Relaxed crystal structures

LiBaLuF6 (P312), relaxed in r2SCAN:
{"group": "P312", "cell": {"a": 5.475, "c": 5.662}, "sites": [["Ba", "1a", 0, 0, 0], ["Lu", "1d", "1/3", "2/3", 0.5], ["Li", "1f", "2/3", "1/3", 0.5], ["F", "6l", 0.3758, 0.3669, 0.2917]]}

NaBaLuF6 (I-4), relaxed in r2SCAN:
{"group": "I-4", "cell": {"a": 5.978, "c": 8.947}, "sites": [["Lu", "2a", 0, 0, 0], ["Na", "2b", 0, 0, 0.5], ["Ba", "2c", 0, 0.5, 0.25], ["F", "4e", 0, 0, 0.2388], ["F", "8g", 0.3016, 0.1839, -0.0212]]}

NaBaLuF6 (P1), relaxed in r2SCAN:
{"group": "P1", "cell": {"a": 6.014, "b": 6.13, "c": 6.154, "alpha": 58.78, "beta": 60.77, "gamma": 60.81}, "sites": [["Lu", "1a", 0, 0, 0], ["Na", "1a", 0.5016, 0.4989, 0.5015], ["Ba", "1a", 0.2632, 0.2364, 0.2644], ["F", "1a", 0.7311, 0.2237, 0.2558], ["F", "1a", 0.2488, 0.7922, 0.7284], ["F", "1a", 0.2757, 0.8345, 0.2073], ["F", "1a", 0.6802, 0.2047, 0.8357], ["F", "1a", 0.1907, 0.2935, 0.6963], ["F", "1a", 0.851, 0.6667, 0.2608]]}

CsBaLuF6 (R3), relaxed in r2SCAN:
{"group": "R3", "cell": {"a": 6.659, "c": 16.204}, "sites": [["Lu", "3a", 0, 0, 0], ["Ba", "3a", 0, 0, 0.5005], ["Cs", "3a", 0, 0, 0.2496], ["F", "9b", 0.1338, 0.3017, 0.0762], ["F", "9b", -0.1188, -0.3011, -0.0758]]}

NaBaLuF6 (P312), relaxed in r2SCAN:
{"group": "P312", "cell": {"a": 5.815, "c": 5.514}, "sites": [["Ba", "1a", 0, 0, 0], ["Lu", "1d", "1/3", "2/3", 0.5], ["Na", "1f", "2/3", "1/3", 0.5], ["F", "6l", 0.3502, 0.3702, 0.2854]]}

RbBaLuF6 (P312), relaxed in r2SCAN:
{"group": "P312", "cell": {"a": 6.402, "c": 5.219}, "sites": [["Ba", "1a", 0, 0, 0], ["Lu", "1d", "1/3", "2/3", 0.5], ["Rb", "1f", "2/3", "1/3", 0.5], ["F", "6l", 0.3042, 0.3739, 0.2732]]}

NaBa2LuF8 (Cm), relaxed in r2SCAN:
{"group": "Cm", "cell": {"a": 16.245, "b": 4.313, "c": 5.987, "beta": 92.32}, "sites": [["Lu", "2a", 0.414, 0, 0], ["Na", "2a", 0.5803, 0, 0.5032], ["Ba", "2a", 0.8071, 0, 0.4482], ["Ba", "2a", 0.1484, 0, 0.9544], ["F", "2a", 0.2979, 0, 0.1682], ["F", "2a", 0.7067, 0, 0.7494], ["F", "2a", 0.3384, 0, 0.7019], ["F", "2a", 0.6721, 0, 0.2253], ["F", "2a", 0.4508, 0, 0.3372], ["F", "2a", 0.5329, 0, 0.8836], ["F", "2a", 0.9074, 0, 0.001], ["F", "2a", 0.0954, 0, 0.5492]]}
